Relaxed surfaces of WAg8Sb7Te16 (R-3m)

Miller indices refer to the conventional cell with roughly a = 8.6 Å, c = 42.0 Å. A slab's termination, or an adsorbate's site, needn't be the most stable one. Unless it was free, the lattice is the bulk crystal's, which may come from another functional.

A (10-17) slab (16 Ag, 14 Sb, 32 Te and 2 W atoms, net moment 4 μB), relaxed in r2SCAN with the first 24 atoms held:
64
Lattice="8.5938 0 0 -4.2969 22.2927 0 0 0 24.0734" pbc="T T F"
Te 0 17.32 10.6
Te 4.297 17.414 10.697
Te 2.231 6.151 10.764
Te 6.362 6.151 10.764
Sb 0 4.113 11.389
Ag 4.297 4.083 11.432
Sb -2.145 15.277 11.37
Sb 2.145 15.277 11.37
Te 4.297 13.131 11.908
Te 2.032 1.918 12.037
Te 6.561 1.918 12.037
Te 0 13.171 12.011
W 0 0 12.548
Ag 4.297 0 12.548
Ag -2.148 11.146 12.548
Ag 2.148 11.146 12.548
Te 4.297 9.122 13.085
Te -2.265 20.375 13.059
Te 2.265 20.375 13.059
Te 0 9.162 13.188
Sb 2.152 7.016 13.725
Sb 6.442 7.016 13.725
Ag 0 18.21 13.664
Sb 4.297 18.18 13.707
Te -1.762 17.896 7.122
Te 0.244 2.669 7.401
Te 5.826 13.957 7.669
Te 0.983 14.775 7.91
Ag 1.591 4.652 8.575
Te 4.4 3.289 8.736
Ag 7.144 4.345 8.729
Ag 3.644 15.305 8.727
W -1.286 15.934 8.653
Ag 4.173 12.341 9.079
Sb 6.261 1.118 9.241
Sb 2.081 1.187 9.162
Sb -0.122 12.281 9.221
Ag -2.197 19.258 9.534
Te 2.161 10.578 9.666
Te 6.182 10.12 9.806
Te 0.145 21.267 9.875
Te 4.453 21.316 9.916
Ag 4.152 8.184 10.223
Ag 2.203 19.309 10.189
Sb -0.21 8.239 10.392
Te 1.974 16.168 14.083
Te 0.056 4.836 14.234
Te 4.357 4.801 14.213
Sb 4.367 13.958 14.766
Ag 2.138 2.872 14.872
Ag 6.363 2.874 14.917
Ag 0.049 14.015 14.919
Te -2.125 15.8 14.963
Te -0.118 1.01 15.141
Te 4.162 0.927 15.223
Te 1.692 11.788 15.385
Te 6.186 11.835 15.45
Sb -2.077 21.008 15.847
Sb 4.289 9.761 15.883
Sb 2.124 20.869 15.929
Ag -0.109 9.839 16.022
Te -0.082 19.014 16.357
Te 6.563 7.945 16.504
Te 4.134 18.898 16.524

A (10-17) slab (16 Ag, 14 Sb, 32 Te and 2 W atoms, net moment 3.9 μB), relaxed in r2SCAN with the first 33 atoms held:
64
Lattice="8.5938 0 0 -4.2969 22.2927 0 0 0 24.0734" pbc="T T F"
Te -1.762 17.896 5.872
Te 0.244 2.669 6.151
Te 5.826 13.957 6.419
Te 0.983 14.775 6.66
Ag 1.591 4.652 7.325
W -1.286 15.934 7.403
Te 4.4 3.289 7.486
Ag 7.144 4.345 7.479
Ag 3.644 15.305 7.477
Ag 4.173 12.341 7.829
Sb 2.081 1.187 7.912
Sb 6.261 1.118 7.991
Sb -0.122 12.281 7.971
Ag -2.197 19.258 8.284
Te 2.161 10.578 8.416
Te 6.182 10.12 8.556
Te 0.145 21.267 8.625
Te 4.453 21.316 8.666
Ag 2.203 19.309 8.939
Ag 4.152 8.184 8.973
Sb -0.21 8.239 9.142
Te 0 17.32 9.35
Te 4.297 17.414 9.447
Te 2.231 6.151 9.514
Te 6.362 6.151 9.514
Sb 0 4.113 10.139
Sb -2.145 15.277 10.12
Sb 2.145 15.277 10.12
Ag 4.297 4.083 10.182
Te 4.297 13.131 10.658
Te 2.032 1.918 10.787
Te 6.561 1.918 10.787
Te 0 13.171 10.761
Ag 2.178 10.987 11.283
Ag 6.465 10.956 11.288
Ag -0.004 22.095 11.355
W -4.236 22.263 11.375
Te -0.077 8.844 11.88
Te -2.292 20.355 11.932
Te 2.461 20.295 11.966
Te 4.098 8.767 12.075
Ag -0.855 16.962 12.149
Sb 4.26 18.009 12.583
Sb 6.54 6.803 12.689
Te 1.974 16.099 12.878
Te -0.092 4.584 13.065
Te 4.172 4.585 13.065
Sb 2.3 6.784 13.192
Sb 4.424 13.786 13.559
Ag 2.236 2.638 13.726
Ag 6.471 2.677 13.753
Ag 0.144 13.738 13.846
Te 4.461 0.745 13.993
Te 0.114 0.859 13.986
Te 1.836 11.576 14.057
Te 6.229 11.63 14.104
Te -1.958 15.441 14.225
Sb -2.17 20.649 14.746
Sb 4.356 9.602 14.762
Ag 0.054 9.652 14.769
Sb 1.966 20.766 14.765
Te -0.016 18.735 14.883
Te 6.736 7.817 15.377
Te 4.342 18.702 15.377

A (10-17) slab with H added as an adsorbate (16 Ag, 1 H, 14 Sb, 32 Te and 2 W atoms, net moment 3 μB), relaxed in r2SCAN with the first 33 atoms held:
65
Lattice="8.5938 0 0 -4.2969 22.2927 0 0 0 24.0734" pbc="T T F"
Te -1.762 17.896 5.872
Te 0.244 2.669 6.151
Te 5.826 13.957 6.419
Te 0.983 14.775 6.66
Ag 1.591 4.652 7.325
W -1.286 15.934 7.403
Te 4.4 3.289 7.486
Ag 7.144 4.345 7.479
Ag 3.644 15.305 7.477
Ag 4.173 12.341 7.829
Sb 2.081 1.187 7.912
Sb 6.261 1.118 7.991
Sb -0.122 12.281 7.971
Ag -2.197 19.258 8.284
Te 2.161 10.578 8.416
Te 6.182 10.12 8.556
Te 0.145 21.267 8.625
Te 4.453 21.316 8.666
Ag 2.203 19.309 8.939
Ag 4.152 8.184 8.973
Sb -0.21 8.239 9.142
Te 0 17.32 9.35
Te 4.297 17.414 9.447
Te 2.231 6.151 9.514
Te 6.362 6.151 9.514
Sb 0 4.113 10.139
Sb -2.145 15.277 10.12
Sb 2.145 15.277 10.12
Ag 4.297 4.083 10.182
Te 4.297 13.131 10.658
Te 2.032 1.918 10.787
Te 6.561 1.918 10.787
Te 0 13.171 10.761
Ag 2.18 10.992 11.281
Ag 6.452 10.988 11.29
Ag -0.009 22.092 11.356
W -4.226 22.256 11.377
Te -0.099 8.883 11.878
Te -2.283 20.333 11.939
Te 2.461 20.3 11.985
Te 4.127 8.826 12.144
Ag -0.862 16.933 12.115
Sb 4.256 18.02 12.587
Sb 6.549 6.819 12.707
Sb 2.292 6.674 12.866
Te 1.949 16.123 12.873
Te -0.146 4.535 13.095
Te 4.249 4.538 13.105
Sb 4.423 13.827 13.556
Ag 2.242 2.663 13.718
Ag 6.48 2.594 13.782
Ag 0.174 13.796 13.846
Te 4.444 0.713 14.008
Te 0.157 0.85 13.984
Te 1.844 11.613 14.053
Te 6.234 11.685 14.127
Te -1.954 15.477 14.221
H 2.365 7.168 14.541
Ag 0.031 9.726 14.774
Sb 4.383 9.68 14.817
Sb -2.16 20.63 14.76
Sb 1.969 20.778 14.788
Te 0.016 18.754 15
Te 6.745 7.861 15.387
Te 4.353 18.68 15.386

A (10-17) slab with H added as an adsorbate (16 Ag, 1 H, 14 Sb, 32 Te and 2 W atoms, net moment 2.9 μB), relaxed in r2SCAN with the first 34 atoms held:
65
Lattice="8.5938 0 0 -4.2969 22.2927 0 0 0 24.0734" pbc="T T F"
Te 6.563 7.945 6.32
Te 4.134 18.898 6.299
Te -0.082 19.014 6.466
Ag -0.109 9.839 6.802
Sb 4.289 9.761 6.94
Sb 2.124 20.869 6.895
Sb -2.077 21.008 6.977
Te 1.692 11.788 7.438
Te 6.186 11.835 7.373
Te 4.162 0.927 7.6
Te -0.118 1.01 7.682
Ag 6.363 2.874 7.907
Ag 0.049 14.015 7.905
Te -2.125 15.8 7.861
Ag 2.138 2.872 7.951
Sb 4.367 13.958 8.057
Te 0.056 4.836 8.589
Te 4.357 4.801 8.611
Te 1.974 16.168 8.74
Sb 2.152 7.016 9.098
Sb 6.442 7.016 9.098
Sb 4.297 18.18 9.116
Ag 0 18.21 9.16
Te 0 9.162 9.636
Te 4.297 9.122 9.739
Te -2.265 20.375 9.764
Te 2.265 20.375 9.764
W 0 0 10.276
Ag 4.297 0 10.276
Ag -2.148 11.146 10.276
Ag 2.148 11.146 10.276
Te 2.032 1.918 10.787
Te 6.561 1.918 10.787
Te 0 13.171 10.812
Te 4.298 13.334 10.85
Sb 0.091 4.099 11.319
Ag 4.34 4.305 11.325
Sb 2.178 15.336 11.424
Sb -1.983 15.609 11.676
Te 2.17 6.317 11.799
Te 0.011 17.636 12.093
Te 6.092 6.697 12.292
Te 4.083 17.572 12.268
Sb -0.276 8.378 12.453
Ag 2.225 19.637 12.753
Te -4.059 21.419 12.925
Te 0.141 21.508 13.007
Te 6.476 10.54 13.095
Te 2.353 10.87 13.196
Ag -2.257 19.258 13.22
Sb 6.272 1.325 13.589
Sb -0.043 12.417 13.616
Sb 2.152 1.451 13.687
Ag 7.168 4.686 13.729
Ag 4.316 12.719 13.787
Te 4.411 3.458 13.971
Ag 2.016 8.401 14.292
Ag 3.766 15.619 14.262
W -1.088 16.346 14.277
Ag 1.527 5.711 14.961
Te 0.397 3.303 15.128
Te 1.125 15.363 15.074
Te -2.602 14.332 15.215
H 2.247 7.2 15.543
Te -1.678 18.305 15.759

A (10-17) slab with H added as an adsorbate (16 Ag, 1 H, 14 Sb, 32 Te and 2 W atoms, net moment 3 μB), relaxed in r2SCAN with the first 33 atoms held:
65
Lattice="8.5938 0 0 -4.2969 22.2927 0 0 0 24.0734" pbc="T T F"
Te -1.762 17.896 5.872
Te 0.244 2.669 6.151
Te 5.826 13.957 6.419
Te 0.983 14.775 6.66
Ag 1.591 4.652 7.325
W -1.286 15.934 7.403
Te 4.4 3.289 7.486
Ag 7.144 4.345 7.479
Ag 3.644 15.305 7.477
Ag 4.173 12.341 7.829
Sb 2.081 1.187 7.912
Sb 6.261 1.118 7.991
Sb -0.122 12.281 7.971
Ag -2.197 19.258 8.284
Te 2.161 10.578 8.416
Te 6.182 10.12 8.556
Te 0.145 21.267 8.625
Te 4.453 21.316 8.666
Ag 2.203 19.309 8.939
Ag 4.152 8.184 8.973
Sb -0.21 8.239 9.142
Te 0 17.32 9.35
Te 4.297 17.414 9.447
Te 2.231 6.151 9.514
Te 6.362 6.151 9.514
Sb 0 4.113 10.139
Sb -2.145 15.277 10.12
Sb 2.145 15.277 10.12
Ag 4.297 4.083 10.182
Te 4.297 13.131 10.658
Te 2.032 1.918 10.787
Te 6.561 1.918 10.787
Te 0 13.171 10.761
Ag 2.198 10.978 11.276
Ag 6.445 10.963 11.287
Ag 0.003 22.086 11.355
W -4.218 22.252 11.377
H 1.938 6.476 11.815
Te -0.12 8.879 11.878
Te -2.27 20.335 11.931
Te 2.475 20.293 11.981
Ag -0.852 16.946 12.113
Te 4.073 8.76 12.246
Sb 4.276 18.014 12.58
Sb 6.581 6.824 12.718
Te 1.969 16.127 12.872
Te -0.133 4.539 13.09
Te 4.229 4.531 13.13
Sb 2.396 6.703 13.453
Sb 4.458 13.841 13.558
Ag 2.258 2.633 13.729
Ag 6.517 2.604 13.788
Ag 0.216 13.79 13.847
Te 4.493 0.712 14
Te 0.183 0.825 13.988
Te 1.88 11.605 14.04
Te 6.27 11.701 14.107
Te -1.907 15.475 14.222
Ag 0.097 9.699 14.771
Sb -2.151 20.614 14.755
Sb 1.987 20.767 14.782
Sb 4.44 9.723 14.865
Te 0.032 18.74 14.965
Te 6.794 7.865 15.4
Te 4.38 18.664 15.38

A (10-17) slab with Cl added as an adsorbate (16 Ag, 1 Cl, 14 Sb, 32 Te and 2 W atoms, net moment 3 μB), relaxed in r2SCAN with the first 34 atoms held:
65
Lattice="8.5938 0 0 -4.2969 22.2927 0 0 0 24.0734" pbc="T T F"
Te 6.563 7.945 6.32
Te 4.134 18.898 6.299
Te -0.082 19.014 6.466
Ag -0.109 9.839 6.802
Sb 4.289 9.761 6.94
Sb 2.124 20.869 6.895
Sb -2.077 21.008 6.977
Te 1.692 11.788 7.438
Te 6.186 11.835 7.373
Te 4.162 0.927 7.6
Te -0.118 1.01 7.682
Ag 6.363 2.874 7.907
Ag 0.049 14.015 7.905
Te -2.125 15.8 7.861
Ag 2.138 2.872 7.951
Sb 4.367 13.958 8.057
Te 0.056 4.836 8.589
Te 4.357 4.801 8.611
Te 1.974 16.168 8.74
Sb 2.152 7.016 9.098
Sb 6.442 7.016 9.098
Sb 4.297 18.18 9.116
Ag 0 18.21 9.16
Te 0 9.162 9.636
Te 4.297 9.122 9.739
Te -2.265 20.375 9.764
Te 2.265 20.375 9.764
W 0 0 10.276
Ag 4.297 0 10.276
Ag -2.148 11.146 10.276
Ag 2.148 11.146 10.276
Te 2.032 1.918 10.787
Te 6.561 1.918 10.787
Te 0 13.171 10.812
Te 4.298 13.319 10.836
Sb 0.072 4.087 11.325
Ag 4.328 4.313 11.332
Sb 2.199 15.348 11.43
Sb -1.949 15.522 11.612
Te 2.183 6.355 11.819
Te 0.001 17.587 12.07
Te 6.237 6.689 12.282
Te 4.084 17.575 12.284
Sb -0.14 8.445 12.473
Ag 2.21 19.581 12.741
Te -4.049 21.405 12.93
Te 0.156 21.453 12.987
Ag 4.053 8.353 13.139
Te 6.417 10.471 13.057
Te 2.352 10.785 13.143
Ag -2.236 19.243 13.225
Sb 6.259 1.29 13.582
Sb -0.038 12.368 13.611
Sb 2.114 1.373 13.671
Ag 4.237 12.699 13.743
Ag 7.08 4.577 13.772
Te 4.415 3.436 13.971
W -1.079 16.247 14.228
Ag 3.843 15.596 14.253
Ag 1.989 5.312 14.901
Te 1.149 15.204 14.958
Te 0.397 3.226 15.1
Te -2.552 14.205 15.153
Cl 3.194 7.327 15.35
Te -1.641 18.199 15.734

A (10-17) slab with Cl added as an adsorbate (16 Ag, 1 Cl, 14 Sb, 32 Te and 2 W atoms, net moment 3 μB), relaxed in r2SCAN with the first 33 atoms held:
65
Lattice="8.5938 0 0 -4.2969 22.2927 0 0 0 24.0734" pbc="T T F"
Te -1.762 17.896 5.872
Te 0.244 2.669 6.151
Te 5.826 13.957 6.419
Te 0.983 14.775 6.66
Ag 1.591 4.652 7.325
W -1.286 15.934 7.403
Te 4.4 3.289 7.486
Ag 7.144 4.345 7.479
Ag 3.644 15.305 7.477
Ag 4.173 12.341 7.829
Sb 2.081 1.187 7.912
Sb 6.261 1.118 7.991
Sb -0.122 12.281 7.971
Ag -2.197 19.258 8.284
Te 2.161 10.578 8.416
Te 6.182 10.12 8.556
Te 0.145 21.267 8.625
Te 4.453 21.316 8.666
Ag 2.203 19.309 8.939
Ag 4.152 8.184 8.973
Sb -0.21 8.239 9.142
Te 0 17.32 9.35
Te 4.297 17.414 9.447
Te 2.231 6.151 9.514
Te 6.362 6.151 9.514
Sb 0 4.113 10.139
Sb -2.145 15.277 10.12
Sb 2.145 15.277 10.12
Ag 4.297 4.083 10.182
Te 4.297 13.131 10.658
Te 2.032 1.918 10.787
Te 6.561 1.918 10.787
Te 0 13.171 10.761
Ag 2.178 10.999 11.295
Ag 6.433 10.972 11.29
Ag -0.007 22.086 11.36
W -4.223 22.251 11.378
Te -0.087 8.884 11.873
Te -2.281 20.331 11.938
Te 2.462 20.296 11.981
Te 4.146 8.853 12.126
Ag -0.847 16.933 12.116
Sb 4.251 18.004 12.594
Sb 2.278 6.624 12.699
Sb 6.531 6.832 12.712
Te 1.959 16.116 12.872
Te -0.128 4.546 13.06
Te 4.269 4.527 13.071
Sb 4.438 13.784 13.562
Ag 2.253 2.66 13.716
Ag 6.488 2.582 13.771
Ag 0.156 13.784 13.848
Te 4.444 0.705 14.01
Te 0.159 0.853 13.983
Te 1.81 11.605 14.054
Te 6.259 11.651 14.101
Te -1.961 15.474 14.208
Ag 0.119 9.591 14.79
Sb 4.389 9.672 14.829
Sb -2.158 20.626 14.759
Sb 1.975 20.761 14.787
Te 0.012 18.743 14.982
Cl 2.117 7.21 15.113
Te 6.692 7.845 15.39
Te 4.343 18.683 15.385

A (10-17) slab (16 Ag, 14 Sb, 32 Te and 2 W atoms, net moment 4 μB), relaxed in r2SCAN with the first 34 atoms held:
64
Lattice="8.5938 0 0 -4.2969 22.2927 0 0 0 24.0734" pbc="T T F"
Te 6.563 7.945 6.32
Te 4.134 18.898 6.299
Te -0.082 19.014 6.466
Ag -0.109 9.839 6.802
Sb 4.289 9.761 6.94
Sb 2.124 20.869 6.895
Sb -2.077 21.008 6.977
Te 1.692 11.788 7.438
Te 6.186 11.835 7.373
Te 4.162 0.927 7.6
Te -0.118 1.01 7.682
Ag 6.363 2.874 7.907
Ag 0.049 14.015 7.905
Te -2.125 15.8 7.861
Ag 2.138 2.872 7.951
Sb 4.367 13.958 8.057
Te 0.056 4.836 8.589
Te 4.357 4.801 8.611
Te 1.974 16.168 8.74
Sb 2.152 7.016 9.098
Sb 6.442 7.016 9.098
Sb 4.297 18.18 9.116
Ag 0 18.21 9.16
Te 0 9.162 9.636
Te 4.297 9.122 9.739
Te -2.265 20.375 9.764
Te 2.265 20.375 9.764
W 0 0 10.276
Ag 4.297 0 10.276
Ag -2.148 11.146 10.276
Ag 2.148 11.146 10.276
Te 2.032 1.918 10.787
Te 6.561 1.918 10.787
Te 0 13.171 10.812
Te 4.276 13.296 10.835
Sb -0.022 4.076 11.326
Ag 4.227 4.375 11.317
Sb 2.187 15.336 11.419
Sb -1.983 15.506 11.605
Te -0.005 17.539 12.067
Te 6.521 6.39 12.277
Te 2.302 6.557 12.289
Te 4.074 17.573 12.301
Sb -0.044 8.423 12.476
Ag 2.183 19.55 12.738
Ag 4.366 8.354 12.752
Te -4.059 21.396 12.931
Te 6.232 10.425 13.033
Te 0.148 21.423 12.968
Te 2.273 10.786 13.215
Ag -2.261 19.218 13.255
Sb 6.243 1.269 13.596
Sb -0.042 12.384 13.618
Sb 2.079 1.307 13.694
Ag 4.341 12.588 13.715
Te 4.422 3.469 13.933
Ag 7.177 4.43 14.125
Ag 1.547 4.815 14.185
Ag 3.718 15.476 14.164
W -1.118 16.217 14.217
Te 1.072 15.005 14.896
Te -2.646 14.266 15.184
Te 0.318 2.82 15.451
Te -1.53 18.201 15.735
